Relaxed structures: Ga2GeO5

In Ga2GeO5, one Ga atom in 8 (6-fold site) was replaced by Cd or Sn. All runs used one cell of 32 atoms, in which the atoms and the lattice relaxed.

Ga2GeO5 (Pnnm), relaxed in GAM (VASP):
{"group": "Pnnm", "cell": {"a": 8.309, "b": 8.45, "c": 5.94}, "sites": [["Ga", "4e", 0, 0, 0.2429], ["Ga", "4g", 0.1292, 0.3593, 0], ["Ge", "4g", 0.2469, 0.7479, 0], ["O", "4g", 0.0719, 0.1348, 0.5], ["O", "4g", 0.0722, 0.1359, 0], ["O", "4g", 0.1008, 0.5982, 0], ["O", "8h", 0.2316, 0.8684, 0.242]]}

Cd substituting for Ga (6-fold site) in Ga2GeO5 (Pnnm), 1 in 8, spin-polarized, relaxed in r2SCAN (our DFT code):
32
Lattice="0 0 5.9161 8.1689 -0.0741 0 -0.0751 8.3676 0" pbc="T T T"
Ga 1.047 3.059 0
Ga 7.047 5.234 0
O 7.32 3.274 0.053
O 0.774 5.019 0.053
Cd 0 0 1.446
O 6.097 1.048 1.397
O 1.997 7.245 1.397
O 2.181 3.081 1.524
Ga 4.047 4.147 1.504
O 5.913 5.213 1.524
O 4.578 2.994 2.949
O 3.516 5.3 2.949
O 3.238 0.783 3.021
Ga 5.105 1.148 2.963
Ge 2.111 2.113 2.999
Ge 5.982 6.181 2.999
Ga 2.988 7.146 2.963
O 4.856 7.51 3.021
O 0.56 1.254 3.08
O 7.534 7.039 3.08
Ga 0 0 4.44
O 2.2 3.172 4.406
Ga 4.047 4.147 4.395
O 5.893 5.121 4.406
O 6.265 1.071 4.453
O 1.829 7.222 4.453
O 0.684 1.183 5.752
O 7.41 7.11 5.752
Ge 6.069 2.049 5.898
O 4.608 3.028 5.898
O 3.486 5.265 5.898
Ge 2.024 6.245 5.898

Cd substituting for Ga (6-fold site) in Ga2GeO5 (Pnnm), 1 in 8, spin-polarized, relaxed in PBEsol (our DFT code):
32
Lattice="0 0 5.9337 8.1664 -0.0876 0 -0.0886 8.3939 0" pbc="T T T"
Ga 1.039 3.062 0
Ga 7.038 5.244 0
O 7.313 3.279 0.055
O 0.765 5.027 0.055
O 6.096 1.032 1.402
O 1.982 7.275 1.402
Cd 0 0 1.454
O 2.178 3.101 1.525
Ga 4.039 4.153 1.503
O 5.9 5.205 1.525
O 3.238 0.77 3.032
Ga 5.105 1.145 2.971
Ge 2.123 2.121 3.006
O 4.541 2.987 2.959
O 3.537 5.319 2.959
Ge 5.955 6.185 3.006
Ga 2.973 7.162 2.971
O 4.84 7.536 3.032
O 0.555 1.259 3.084
O 7.523 7.048 3.084
O 2.19 3.193 4.418
Ga 4.039 4.153 4.413
O 5.888 5.114 4.418
Ga 0 0 4.455
O 6.265 1.06 4.463
O 1.813 7.246 4.463
O 0.675 1.184 5.778
O 7.403 7.122 5.778
Ge 6.065 2.041 5.915
O 4.59 3.022 5.915
O 3.488 5.284 5.915
Ge 2.013 6.265 5.915

Cd substituting for Ga (6-fold site) in Ga2GeO5 (Pnnm), 1 in 8, spin-polarized, relaxed in GAM (VASP):
32
Lattice="0 0 6.029 8.3488 -0.0734 0 -0.0745 8.5354 0" pbc="T T T"
O 7.474 3.347 0.039
O 0.801 5.115 0.039
O 6.235 1.116 1.418
O 2.04 7.346 1.418
Cd 0 0 1.476
Ga 4.137 4.231 1.539
O 2.209 3.108 1.571
O 6.066 5.354 1.571
Ga 5.213 1.193 3.012
O 4.688 3.071 3.007
O 3.586 5.391 3.007
Ga 3.061 7.269 3.012
O 3.309 0.806 3.056
Ge 2.142 2.128 3.06
Ge 6.132 6.334 3.06
O 4.965 7.656 3.056
O 0.586 1.268 3.154
O 7.689 7.194 3.154
Ga 0 0 4.533
O 2.253 3.196 4.481
Ga 4.137 4.231 4.48
O 6.021 5.266 4.481
O 6.362 1.125 4.557
O 1.912 7.337 4.557
O 0.703 1.206 5.848
O 7.572 7.256 5.848
Ge 6.199 2.115 6.013
Ga 1.066 3.108 6.028
O 4.731 3.114 6.017
O 3.543 5.348 6.017
Ga 7.209 5.354 6.028
Ge 2.076 6.347 6.013

Sn substituting for Ga (6-fold site) in Ga2GeO5 (Pnnm), 1 in 8, relaxed in r2SCAN (our DFT code):
32
Lattice="0 0 5.957 8.1589 -0.0157 0 -0.0163 8.3561 0" pbc="T T T"
O 7.341 3.325 0.017
O 0.801 5.015 0.017
O 6.251 1.081 1.434
O 1.892 7.259 1.434
Sn 0 0 1.462
O 2.208 3.122 1.531
Ga 4.071 4.17 1.525
O 5.935 5.218 1.531
O 3.242 0.808 2.983
Ga 5.122 1.167 2.988
Ge 2.117 2.149 3.005
O 4.622 3.014 2.974
O 3.521 5.327 2.974
Ge 6.026 6.192 3.005
Ga 3.02 7.174 2.988
O 4.9 7.532 2.983
O 0.579 1.219 3.051
O 7.564 7.121 3.051
O 2.235 3.167 4.441
Ga 4.071 4.17 4.429
O 5.908 5.174 4.441
Ga 0 0 4.495
O 6.282 1.073 4.496
O 1.86 7.267 4.496
O 0.661 1.166 5.882
Ge 6.107 2.09 5.927
Ge 2.036 6.251 5.927
O 7.481 7.175 5.882
O 4.623 3.032 5.954
Ga 1.084 3.054 5.952
O 3.52 5.308 5.954
Ga 7.058 5.287 5.952

Sn substituting for Ga (6-fold site) in Ga2GeO5 (Pnnm), 1 in 8, relaxed in PBEsol (our DFT code):
32
Lattice="0 0 5.9806 8.1559 -0.0244 0 -0.0251 8.3865 0" pbc="T T T"
O 7.338 3.334 0.019
O 0.793 5.028 0.019
O 6.247 1.074 1.443
O 1.884 7.288 1.443
Sn 0 0 1.471
O 2.205 3.147 1.534
Ga 4.065 4.181 1.526
O 5.926 5.215 1.534
O 3.243 0.798 2.994
Ga 5.123 1.166 3.001
Ge 2.13 2.161 3.014
O 4.586 3.012 2.987
O 3.545 5.351 2.987
Ge 6 6.201 3.014
Ga 3.008 7.196 3.001
O 4.888 7.564 2.994
O 0.577 1.227 3.061
O 7.554 7.135 3.061
Ga 0 0 4.511
O 6.281 1.063 4.512
O 2.226 3.19 4.459
Ga 4.065 4.181 4.452
O 5.905 5.172 4.459
O 1.849 7.299 4.512
O 0.655 1.169 5.908
O 7.475 7.193 5.908
Ge 6.105 2.087 5.95
O 4.607 3.031 5.977
Ga 1.081 3.062 5.976
O 3.523 5.331 5.977
Ga 7.049 5.301 5.976
Ge 2.026 6.275 5.95

Sn substituting for Ga (6-fold site) in Ga2GeO5 (Pnnm), 1 in 8, relaxed in GAM (VASP):
32
Lattice="0 0 6.0609 8.3465 0.0002 0 0 8.5192 0" pbc="T T T"
O 7.514 3.407 0.01
O 0.833 5.112 0.01
Sn 0 0 1.481
O 6.403 1.143 1.452
O 1.944 7.376 1.452
O 2.245 3.15 1.573
Ga 4.173 4.26 1.558
O 6.102 5.37 1.573
O 3.318 0.833 3.032
Ga 5.238 1.209 3.04
O 4.735 3.09 3.025
O 3.612 5.429 3.025
Ga 3.109 7.31 3.04
O 5.029 7.686 3.032
O 0.613 1.21 3.094
Ge 2.157 2.166 3.055
Ge 6.189 6.353 3.055
O 7.733 7.309 3.094
O 2.276 3.187 4.505
Ga 4.173 4.26 4.5
O 6.07 5.332 4.505
Ga 0 0 4.579
O 6.409 1.138 4.59
O 1.937 7.381 4.59
O 0.661 1.181 5.993
Ge 6.259 2.165 6.034
Ge 2.088 6.354 6.034
O 7.685 7.339 5.993
Ga 1.114 3.106 6.056
O 4.764 3.122 6.06
O 3.583 5.397 6.06
Ga 7.233 5.413 6.056
